Relaxed surfaces of Co6Sn2B (Fm-3m)

Miller indices refer to the conventional cell with roughly a = 7.6 Å. A slab's termination, or an adsorbate's site, needn't be the most stable one. Unless it was free, the lattice is the bulk crystal's, which may come from another functional.

A (111) slab (2 B, 12 Co and 4 Sn atoms, net moment 3.5 μB), relaxed in r2SCAN:
18
Lattice="5.3175 0 0 -2.6588 4.6051 0 0 0 20.9003" pbc="T T F"
Sn 0 0 6.978
Co -1.263 2.341 7.188
Co 1.263 2.341 7.188
Co 0 4.528 7.188
B 2.659 1.535 8.296
Co 1.257 0.726 9.393
Co 4.061 0.726 9.393
Sn 0 3.07 9.43
Co 2.659 3.154 9.393
Co 0 1.451 11.507
Sn 2.659 1.535 11.471
Co -1.402 3.879 11.507
Co 1.402 3.879 11.507
B 0 3.07 12.605
Co 2.659 0.077 13.712
Co 1.396 2.264 13.712
Co 3.922 2.264 13.712
Sn 0 0 13.923

A (111) slab with H added as an adsorbate (6 B, 36 Co, 1 H and 12 Sn atoms, net moment 9.4 μB), relaxed in r2SCAN with the first 27 atoms held:
55
Lattice="0 9.2102 0 -7.9763 4.6051 0 0 0 20.9003" pbc="T T F"
Sn 0 0 5.728
Sn -2.659 4.605 5.728
Sn -5.318 9.21 5.728
Co -4.055 2.341 5.938
Co -1.263 2.341 5.938
Co -5.318 4.528 5.938
Co 0 4.528 5.938
Co -6.713 6.946 5.938
Co -3.922 6.946 5.938
Co -1.396 6.946 5.938
Co -2.659 9.133 5.938
Co -6.58 11.551 5.938
B -2.659 1.535 7.046
B -5.318 6.14 7.046
B 0 6.14 7.046
Co -1.257 0.726 8.143
Co -2.659 3.154 8.143
Co -6.719 5.331 8.143
Co -3.916 5.331 8.143
Co -1.402 5.331 8.143
Co -5.318 7.759 8.143
Co 0 7.759 8.143
Co -6.575 9.936 8.143
Co -4.061 9.936 8.143
Sn -5.318 3.07 8.18
Sn 0 3.07 8.18
Sn -2.659 7.675 8.18
Sn -2.659 1.535 10.202
Sn -5.318 6.14 10.229
Sn 0 6.14 10.229
Co -6.694 3.865 10.258
Co -3.907 3.887 10.261
Co -1.411 3.887 10.261
Co -7.974 6.045 10.261
Co -2.659 6.085 10.258
Co -6.6 8.47 10.258
Co -4.072 8.489 10.261
Co -1.246 8.489 10.261
Co -5.32 10.65 10.261
B -5.3 3.06 11.383
B -0.017 3.06 11.383
B -2.659 7.695 11.383
Co -3.89 2.246 12.437
Co -1.427 2.246 12.437
Co -2.659 9.323 12.437
Co -5.319 4.682 12.474
Co -6.58 6.871 12.474
Co -4.053 6.868 12.474
Co -1.264 6.868 12.474
Co -7.975 9.287 12.474
Co -6.714 11.476 12.474
Sn -0.003 0.002 12.665
Sn -2.659 4.602 12.665
Sn -5.315 9.212 12.665
H -2.659 1.535 13.442

A (111) slab with CO added as an adsorbate (6 B, 1 C, 36 Co, 1 O and 12 Sn atoms, net moment 8.2 μB), relaxed in r2SCAN with the first 27 atoms held:
56
Lattice="0 9.2102 0 -7.9763 4.6051 0 0 0 20.9003" pbc="T T F"
Sn 0 0 5.728
Sn -2.659 4.605 5.728
Sn -5.318 9.21 5.728
Co -4.055 2.341 5.938
Co -1.263 2.341 5.938
Co -5.318 4.528 5.938
Co 0 4.528 5.938
Co -6.713 6.946 5.938
Co -3.922 6.946 5.938
Co -1.396 6.946 5.938
Co -2.659 9.133 5.938
Co -6.58 11.551 5.938
B -2.659 1.535 7.046
B -5.318 6.14 7.046
B 0 6.14 7.046
Co -1.257 0.726 8.143
Co -2.659 3.154 8.143
Co -6.719 5.331 8.143
Co -3.916 5.331 8.143
Co -1.402 5.331 8.143
Co -5.318 7.759 8.143
Co 0 7.759 8.143
Co -6.575 9.936 8.143
Co -4.061 9.936 8.143
Sn -5.318 3.07 8.18
Sn 0 3.07 8.18
Sn -2.659 7.675 8.18
Sn -2.669 1.543 10.228
Sn -5.305 6.139 10.191
Sn -0.006 6.129 10.23
Co -3.915 3.888 10.272
Co -1.385 3.861 10.262
Co -7.97 6.034 10.274
Co -2.654 6.048 10.273
Co -6.556 8.474 10.267
Co -4.058 8.498 10.273
Co -1.279 8.479 10.269
Co -5.334 10.688 10.269
Co -6.733 13.09 10.275
B -5.31 3.09 11.398
B -7.968 7.67 11.389
B -2.677 7.655 11.399
Co -4.122 6.844 12.449
Co -3.891 2.295 12.473
Co -1.403 2.254 12.458
Co -5.332 4.745 12.454
Co -0.001 4.69 12.462
Co -6.546 6.844 12.451
Co -1.273 6.826 12.47
Co -2.688 9.27 12.485
Co -6.711 11.506 12.484
Sn -5.334 9.246 12.642
Sn -2.638 4.593 12.67
Sn -0.037 9.199 12.654
C -5.331 6.14 13.859
O -5.324 6.141 15.038
